Relaxed point defects in InAl2As3 (Cc)

Each is one defect in a periodic cell, named by the atoms that it adds and removes. Nearby atoms may have rearranged, and its site needn't be the most stable one. Unless it was free, the lattice is the bulk crystal's, which may come from another functional.

Hf in place of one Al atom (Al15As24HfIn8, charge -1), relaxed in r2SCAN+rVV10:
48
Lattice="-5.9014 -6.1515 6.6806 -5.9014 6.1515 6.6806 -8.2855 -6.1515 -6.7011" pbc="T T T"
In -9.484 -7.184 -3.277
As -10.69 -4.936 -2.627
As -7.137 -3.228 -2.494
Al -10.565 -0.993 -0.069
Al -3.592 -1.013 -0.076
Al -14.171 -7.114 -0.012
In -10.63 -5.077 0.001
Al -7.073 -3.105 -0.03
As -11.858 -7.28 0.713
As -8.259 -1.11 0.73
As -4.779 -2.949 0.827
As -1.319 -1.012 0.78
As -8.16 -5.114 0.873
As -11.779 -2.883 0.877
Al -4.681 0.931 3.225
Al -15.304 -9.139 3.291
In -11.833 -7.2 3.337
Al -15.255 -5.087 3.26
Al -8.274 -5.088 3.332
Al -4.725 -3.054 3.284
Al -11.746 -2.997 3.34
In -8.198 -1.032 3.336
Al -11.842 0.974 3.317
As -6.245 2.628 3.922
As -5.972 -4.98 4.02
As -12.974 -4.957 4.058
As -16.617 -3.228 4.138
As -9.564 1.076 4.118
As -9.339 -7.162 4.161
As -16.266 -7.096 4.165
As -9.477 -3.147 4.249
As -5.729 -1.041 4.227
As -12.906 -1.026 4.258
Hf -5.82 3.302 6.337
In -5.902 -5.02 6.625
Al -16.589 -3.118 6.597
In -12.99 -5.049 6.672
Al -9.459 -3.026 6.731
Al -12.907 -1.005 6.753
In -9.443 0.97 6.778
As -14.308 -2.917 7.447
As -17.622 -5.147 7.527
As -10.506 -5.129 7.474
As -7.137 -2.888 7.545
As -6.882 1.129 7.523
As -10.669 -1.167 7.761
Al -14.378 -3.099 9.878
In -10.608 -1.172 10.723

Hf in place of one Al atom (Al15As24HfIn8, charge -3), loosely relaxed in r2SCAN+rVV10:
48
Lattice="-5.9014 -6.1515 6.6806 -5.9014 6.1515 6.6806 -8.2855 -6.1515 -6.7011" pbc="T T T"
In -9.478 -7.065 -3.275
As -10.799 -4.862 -2.548
As -7.166 -3.248 -2.487
Al -10.714 -9.269 -0.119
Al -3.488 -1.076 -0.051
Al -14.161 -7.143 -0.004
Al -7.052 -3.143 -0.016
Al -10.505 -0.992 -0.01
In -10.668 -4.992 0.106
As -11.852 -7.28 0.727
As -4.762 -2.984 0.828
As -8.207 -1.133 0.772
As -1.205 -1.142 0.767
As -8.14 -5.157 0.881
As -11.866 -2.804 0.887
Al -15.351 -9.131 3.329
Al -8.232 -5.128 3.341
Al -15.246 -5.033 3.273
Al -4.73 -3.079 3.284
Al -11.696 -2.963 3.33
Al -11.856 0.949 3.322
Al -4.718 0.941 3.251
In -11.848 -7.211 3.355
In -8.19 -1.032 3.397
As -6.303 2.657 3.731
As -5.94 -5.023 4.051
As -12.952 -4.934 4.05
As -16.624 -3.181 4.106
As -9.601 1.062 4.136
As -9.352 -7.181 4.17
As -16.199 -7.042 4.219
As -5.711 -1.065 4.24
As -9.44 -3.194 4.253
As -12.874 -1.049 4.299
Hf -5.827 3.143 6.19
In -5.921 -5.073 6.679
In -12.947 -5.05 6.681
Al -9.451 -3.074 6.738
Al -12.887 -1.044 6.785
In -9.443 0.904 6.804
As -14.35 -2.945 7.423
As -17.609 -5.15 7.529
As -10.457 -5.207 7.483
As -6.884 1.074 7.525
As -7.139 -2.91 7.567
As -10.662 -1.231 7.788
Al -14.469 -3.117 9.859
In -10.539 -1.227 10.78

Hf in place of one Al atom (Al15As24HfIn8, charge -2, atomic moments summing to 0.4 μB), relaxed in r2SCAN+rVV10:
48
Lattice="-5.9014 -6.1515 6.6806 -5.9014 6.1515 6.6806 -8.2855 -6.1515 -6.7011" pbc="T T T"
In -9.487 -7.129 -3.292
As -10.74 -4.9 -2.598
As -7.152 -3.225 -2.496
Al -3.526 -1.036 -0.068
Al -14.167 -7.117 -0.013
In -10.65 -5.027 0.041
Al -7.061 -3.112 -0.027
Al -10.545 -0.991 -0.044
As -11.854 -7.275 0.712
As -8.238 -1.113 0.745
As -4.767 -2.955 0.821
As -1.245 -1.071 0.767
As -8.154 -5.122 0.872
As -11.822 -2.844 0.888
Al -4.697 0.939 3.224
Al -15.328 -9.128 3.306
In -11.837 -7.196 3.339
Al -15.252 -5.065 3.266
Al -8.263 -5.091 3.332
Al -4.729 -3.058 3.279
Al -11.725 -2.967 3.338
Al -11.852 0.974 3.311
In -8.197 -1.018 3.36
As -6.272 2.636 3.813
As -5.969 -4.984 4.03
As -12.964 -4.937 4.051
As -16.622 -3.204 4.118
As -9.585 1.086 4.117
As -9.342 -7.162 4.158
As -16.247 -7.069 4.188
As -5.719 -1.045 4.228
As -9.462 -3.153 4.255
As -12.902 -1.021 4.271
Hf -5.822 3.207 6.258
In -5.924 -5.027 6.649
Al -16.603 -3.118 6.575
In -12.966 -5.049 6.672
Al -9.461 -3.032 6.735
Al -12.903 -1.014 6.762
In -9.453 0.938 6.783
As -14.327 -2.927 7.424
As -10.478 -5.16 7.467
As -17.624 -5.144 7.519
As -6.896 1.103 7.523
As -7.143 -2.88 7.555
As -10.68 -1.189 7.778
Al -14.414 -3.094 9.855
In -10.599 -1.186 10.774

Hf in place of one Al atom (Al15As24HfIn8, atomic moments summing to 0.5 μB), relaxed in r2SCAN+rVV10:
48
Lattice="-5.9014 -6.1515 6.6806 -5.9014 6.1515 6.6806 -8.2855 -6.1515 -6.7011" pbc="T T T"
In -9.458 -7.186 -3.295
As -10.684 -4.981 -2.587
As -7.155 -3.209 -2.481
In -14.169 -11.208 -0.007
Al -10.67 -9.247 -0.042
Al -14.179 -7.156 -0.012
In -10.614 -5.077 0.042
Al -7.079 -3.102 -0.023
Al -10.57 -0.982 0.01
Al -3.571 -1.007 -0.039
As -11.869 -7.274 0.728
As -8.258 -1.106 0.729
As -1.28 -1.069 0.783
As -8.129 -5.127 0.871
As -11.792 -2.889 0.901
As -4.805 -2.916 0.862
Al -15.347 -9.177 3.326
In -11.825 -7.205 3.34
Al -8.252 -5.124 3.323
Al -4.726 -3.023 3.324
In -8.259 -1.043 3.338
Al -11.805 1.025 3.323
Al -4.676 0.978 3.278
Al -15.356 -5.131 3.36
Al -11.775 -3.029 3.354
As -6.002 2.907 4
As -13.027 -4.992 4.062
As -5.938 -5 4.082
As -9.495 1.153 4.07
As -16.426 -7.165 4.232
As -9.342 -7.157 4.19
As -16.622 -3.199 4.183
As -9.485 -3.198 4.213
As -12.87 -1.007 4.211
As -5.79 -1.002 4.228
Hf -5.875 3.066 6.572
In -12.976 -5.048 6.672
Al -9.416 -3.103 6.673
Al -12.972 -1.006 6.662
In -9.483 1.074 6.693
As -10.665 -1.151 7.411
As -17.607 -5.124 7.548
As -10.505 -5.126 7.516
As -14.274 -2.916 7.484
As -7.135 -2.926 7.569
As -7.014 0.995 7.614
Al -14.229 -3.029 9.927
In -10.597 -1.037 10.023

Hf in place of one Al atom (Al31As48HfIn16, charge +1), relaxed in r2SCAN+rVV10:
96
Lattice="-4.7094 0 13.3714 14.1868 0 0.0205 7.0934 12.303 0.0102" pbc="T T T"
Al 17.779 11.326 0.026
As 9.415 5.002 0.749
As 16.511 5.011 0.766
As 12.919 11.241 0.764
As 20.082 11.175 0.77
As 2.468 1.034 0.894
As 9.579 1.02 0.914
As 5.85 3.224 0.89
As 12.944 3.194 0.895
As 6.028 7.17 0.902
As 9.394 9.367 0.89
As 13.066 7.082 0.951
As 16.591 9.37 0.95
Al 2.369 1.017 3.35
Al 9.47 1.026 3.372
Al 5.926 3.123 3.354
Al 13.02 3.114 3.36
In 2.377 5.086 3.357
In 9.471 5.09 3.36
Al 5.916 7.162 3.361
Al 13.005 7.151 3.422
Al 9.458 9.273 3.358
Al 16.583 9.268 3.424
In 5.924 11.247 3.36
In 13.019 11.244 3.411
As 4.695 1.147 4.083
As 11.793 1.142 4.099
As 8.244 7.29 4.083
As 15.339 7.289 4.106
As 1.131 2.944 4.223
As 8.223 2.949 4.235
As 4.846 5.137 4.244
As 4.692 9.095 4.239
As 11.762 9.095 4.237
As 8.397 11.295 4.247
As 11.938 5.119 4.263
As 15.497 11.296 4.262
In 4.747 1.07 6.695
In 11.835 1.061 6.709
Al 1.193 3.031 6.688
Al 8.286 3.032 6.7
Al 4.735 5.135 6.7
Al 11.833 5.119 6.713
In 8.284 7.209 6.694
In 15.381 7.212 6.72
Al 4.734 9.182 6.695
Al 11.836 9.182 6.706
Al 8.28 11.295 6.701
Al 15.378 11.289 6.723
As 7.061 5.012 7.428
As 14.158 5.011 7.44
As 10.61 11.165 7.422
As 17.703 11.163 7.445
As 7.035 9.36 7.548
As 0.12 1.015 7.579
As 7.214 1.014 7.59
As 3.493 3.206 7.567
As 10.585 3.2 7.58
As 3.666 7.163 7.582
As 10.763 7.154 7.57
As 14.134 9.359 7.585
Al 0.002 1.025 10.03
Al 7.107 1.021 10.044
Al 3.559 3.123 10.029
Al 10.655 3.115 10.04
In 0.019 5.086 10.025
In 7.105 5.081 10.032
Al 10.668 7.131 10.012
Al 3.552 7.166 10.034
Al 7.056 9.281 9.993
Al 14.207 9.271 10.046
In 3.549 11.243 10.03
In 10.687 11.285 10.02
As 2.328 1.143 10.768
As 9.431 1.142 10.776
As 5.884 7.288 10.76
As 12.977 7.294 10.774
As 9.392 9.091 10.799
As 5.858 2.943 10.914
As -1.234 2.952 10.908
As 2.487 5.14 10.923
As 9.577 5.135 10.928
As 2.316 9.095 10.912
As 6.025 11.298 10.92
As 13.138 11.29 10.946
In 2.419 1.121 13.369
In 9.49 1.069 13.38
Al -1.157 3.037 13.368
Al 5.939 3.036 13.374
Al 2.386 5.142 13.375
Al 9.489 5.091 13.378
In 5.879 7.212 13.361
In 13.055 7.174 13.373
Al 2.383 9.189 13.373
Hf 9.494 9.179 13.371
Al 5.878 11.309 13.366

Hf in place of one Al atom (Al15As24HfIn8, charge +1), relaxed in HSE06:
48
Lattice="-5.9014 -6.1515 6.6806 -5.9014 6.1515 6.6806 -8.2855 -6.1515 -6.7011" pbc="T T T"
In -9.459 -7.224 -3.299
As -10.683 -5.012 -2.622
As -7.159 -3.215 -2.473
Hf -14.127 -3.144 -0.068
In -14.173 -11.211 -0.017
In -10.611 -5.132 -0.018
Al -7.101 -3.113 -0.015
Al -10.574 -0.966 -0.014
Al -3.587 -1.03 -0.037
As -11.876 -7.288 0.737
As -8.279 -1.121 0.743
As -1.268 -1.111 0.762
As -8.163 -5.138 0.882
As -11.749 -2.915 0.917
As -4.812 -2.939 0.877
Al -15.348 -9.191 3.331
In -11.833 -7.22 3.343
Al -8.272 -5.139 3.334
Al -4.733 -3.037 3.339
In -8.276 -1.068 3.345
Al -11.812 1.021 3.325
Al -4.699 0.963 3.294
Al -15.362 -5.135 3.376
Al -11.788 -3.038 3.391
As -13.034 -5.013 4.069
As -5.955 -5.014 4.083
As -9.493 1.136 4.061
As -5.989 2.923 4.053
As -16.44 -7.177 4.218
As -9.36 -7.169 4.199
As -16.626 -3.209 4.196
As -9.495 -3.212 4.23
As -12.887 -1.008 4.214
As -5.812 -1.019 4.229
In -12.992 -5.075 6.675
Al -16.56 -3.108 6.655
Al -9.434 -3.122 6.686
Al -5.902 -1.052 6.682
Al -12.996 -1.014 6.67
In -9.519 1.074 6.659
As -10.673 -1.148 7.409
As -10.522 -5.147 7.534
As -14.26 -2.938 7.503
As -17.62 -5.134 7.553
As -7.151 -2.957 7.578
As -7.053 0.952 7.612
Al -14.227 -3.032 9.949
In -10.604 -1.023 10.005

Hf in place of one Al atom (Al15As24HfIn8, atomic moments summing to 0.5 μB), relaxed in HSE06:
48
Lattice="-5.9014 -6.1515 6.6806 -5.9014 6.1515 6.6806 -8.2855 -6.1515 -6.7011" pbc="T T T"
In -9.469 -7.201 -3.302
As -10.69 -5.001 -2.582
As -7.161 -3.215 -2.479
In -14.179 -11.237 -0.005
Al -14.189 -7.175 -0.01
In -10.621 -5.091 0.039
Al -7.087 -3.119 -0.018
Al -10.577 -1.001 0.019
Al -3.577 -1.025 -0.029
As -11.876 -7.284 0.733
As -8.26 -1.118 0.735
As -1.284 -1.097 0.783
As -8.141 -5.147 0.872
As -11.792 -2.909 0.916
As -4.811 -2.939 0.872
Al -15.357 -9.193 3.33
In -11.828 -7.217 3.34
Al -8.261 -5.138 3.326
Al -4.733 -3.036 3.336
In -8.269 -1.059 3.341
Al -11.811 1.014 3.328
Al -4.688 0.973 3.284
Al -15.37 -5.151 3.366
Al -11.784 -3.043 3.366
As -6.006 2.902 4.009
As -13.038 -5.012 4.064
As -5.946 -5.019 4.086
As -9.497 1.137 4.072
As -16.443 -7.184 4.24
As -9.351 -7.17 4.198
As -16.625 -3.21 4.192
As -9.49 -3.21 4.221
As -12.886 -1.018 4.211
As -5.803 -1.013 4.229
Al -16.579 -3.112 6.649
Hf -5.876 3.032 6.582
In -12.984 -5.064 6.669
Al -9.423 -3.12 6.681
Al -12.98 -1.027 6.663
In -9.492 1.059 6.687
As -10.669 -1.161 7.414
As -10.52 -5.143 7.522
As -14.278 -2.937 7.489
As -17.62 -5.142 7.554
As -7.136 -2.953 7.569
As -7.035 0.968 7.621
Al -14.232 -3.039 9.935
In -10.607 -1.049 10.019

Hf in place of one Al atom (Al15As24HfIn8, charge -1), relaxed in HSE06:
48
Lattice="-5.9014 -6.1515 6.6806 -5.9014 6.1515 6.6806 -8.2855 -6.1515 -6.7011" pbc="T T T"
In -9.483 -7.189 -3.294
As -10.683 -4.942 -2.627
As -7.137 -3.226 -2.487
Al -10.578 -1.001 -0.066
Al -3.598 -1.017 -0.077
Al -14.176 -7.107 -0.005
In -10.626 -5.075 -0.001
Al -7.068 -3.099 -0.021
As -11.858 -7.275 0.716
As -8.266 -1.102 0.727
As -4.767 -2.965 0.834
As -1.322 -1.016 0.768
As -8.152 -5.123 0.86
As -11.794 -2.893 0.882
Al -15.253 -5.09 3.248
Al -4.68 0.932 3.228
Al -15.304 -9.138 3.287
In -11.835 -7.202 3.335
Al -8.278 -5.089 3.32
Al -11.746 -2.997 3.345
Al -4.729 -3.049 3.293
In -8.208 -1.036 3.333
Al -11.837 0.976 3.32
As -6.241 2.635 3.924
As -5.976 -4.985 4.018
As -12.974 -4.961 4.059
As -16.612 -3.228 4.135
As -9.556 1.079 4.12
As -9.342 -7.164 4.156
As -16.266 -7.095 4.168
As -5.742 -1.034 4.233
As -9.475 -3.151 4.257
As -12.914 -1.024 4.254
Hf -5.825 3.305 6.332
In -5.901 -5.027 6.624
Al -16.59 -3.118 6.599
In -12.981 -5.05 6.669
Al -9.468 -3.007 6.738
Al -12.886 -1.01 6.748
In -9.438 0.96 6.771
As -14.301 -2.918 7.437
As -17.627 -5.148 7.528
As -10.499 -5.124 7.475
As -7.137 -2.894 7.539
As -6.887 1.142 7.511
As -10.665 -1.15 7.79
Al -14.375 -3.101 9.871
In -10.606 -1.165 10.752

Hf in place of one Al atom (Al15As24HfIn8, charge -2, atomic moments summing to 0.4 μB), relaxed in HSE06:
48
Lattice="-5.9014 -6.1515 6.6806 -5.9014 6.1515 6.6806 -8.2855 -6.1515 -6.7011" pbc="T T T"
In -9.493 -7.133 -3.316
As -10.731 -4.904 -2.591
As -7.15 -3.223 -2.487
Al -10.703 -9.268 -0.101
Al -3.522 -1.035 -0.063
Al -14.171 -7.108 -0.007
In -10.654 -5.018 0.041
Al -7.059 -3.109 -0.017
Al -10.561 -0.998 -0.043
As -11.853 -7.266 0.715
As -8.247 -1.104 0.739
As -4.756 -2.966 0.825
As -1.233 -1.088 0.754
As -8.151 -5.132 0.859
As -11.831 -2.85 0.898
Al -4.698 0.943 3.233
Al -15.327 -9.125 3.303
In -11.839 -7.196 3.337
Al -15.25 -5.066 3.256
Al -8.268 -5.093 3.321
Al -4.733 -3.054 3.285
Al -11.725 -2.964 3.344
Al -11.849 0.973 3.317
In -8.202 -1.026 3.353
As -6.268 2.648 3.803
As -5.975 -4.987 4.024
As -12.961 -4.938 4.052
As -16.618 -3.202 4.119
As -9.576 1.084 4.118
As -9.345 -7.164 4.159
As -16.249 -7.067 4.188
As -5.73 -1.04 4.234
As -9.46 -3.157 4.266
As -12.92 -1.02 4.267
Hf -5.812 3.192 6.242
In -5.922 -5.045 6.641
In -12.961 -5.049 6.667
Al -9.466 -3.017 6.746
Al -12.884 -1.019 6.758
In -9.453 0.932 6.776
As -14.32 -2.927 7.415
As -10.475 -5.153 7.472
As -17.632 -5.144 7.524
As -7.135 -2.89 7.548
As -6.908 1.115 7.514
As -10.673 -1.173 7.806
Al -14.411 -3.096 9.849
In -10.601 -1.178 10.802

Hf in place of one Al atom (Al15As24HfIn8, charge -3), loosely relaxed in HSE06:
48
Lattice="-5.9014 -6.1515 6.6806 -5.9014 6.1515 6.6806 -8.2855 -6.1515 -6.7011" pbc="T T T"
In -9.479 -7.066 -3.302
As -10.794 -4.866 -2.536
As -7.164 -3.245 -2.481
Al -14.167 -7.129 -0.002
Al -7.053 -3.14 -0.008
Al -3.476 -1.069 -0.04
Al -10.528 -1.01 -0.009
In -10.679 -4.984 0.104
As -11.851 -7.275 0.722
As -4.753 -2.989 0.828
As -8.217 -1.123 0.765
As -8.143 -5.169 0.866
As -11.89 -2.817 0.895
Al -15.351 -9.134 3.326
In -11.848 -7.212 3.348
Al -8.242 -5.128 3.329
Al -15.243 -5.035 3.271
Al -4.732 -3.076 3.288
Al -11.687 -2.961 3.333
Al -11.852 0.95 3.326
Al -4.718 0.95 3.259
In -8.2 -1.044 3.392
As -6.304 2.668 3.721
As -5.949 -5.027 4.039
As -12.945 -4.932 4.048
As -16.621 -3.178 4.112
As -9.593 1.062 4.137
As -9.359 -7.179 4.177
As -16.199 -7.046 4.221
As -5.718 -1.059 4.24
As -9.436 -3.2 4.275
As -12.886 -1.051 4.287
Hf -5.824 3.125 6.167
Al -16.609 -3.124 6.574
In -12.946 -5.05 6.673
In -5.916 -5.09 6.667
Al -9.456 -3.053 6.756
Al -12.862 -1.046 6.775
In -9.439 0.9 6.799
As -14.333 -2.94 7.42
As -7.08 4.988 7.433
As -17.618 -5.159 7.53
As -10.462 -5.195 7.488
As -6.89 1.091 7.524
As -7.128 -2.917 7.56
As -10.657 -1.211 7.825
Al -14.469 -3.112 9.856
In -10.541 -1.222 10.813
